Relaxed structures from a DFT study of these cases:
- solid BBr3; molecular crystal, 2 formula units per primitive cell
- gaseous BBr3; 2 formula units per primitive cell

They can include metastable forms, forms that only their symmetry keeps from distorting, and reference structures, such as a clean host or a free molecule. Many lattices were held, and may come from another functional.

The crystal (BBr3), relaxed in rev-vdW-DF2 with the lattice free:
{"group": "P6_3/m", "cell": {"a": 6.419, "c": 6.765}, "sites": [["B", "2c", "1/3", "2/3", 0.25], ["Br", "6h", 0.045, 0.3605, 0.25]]}
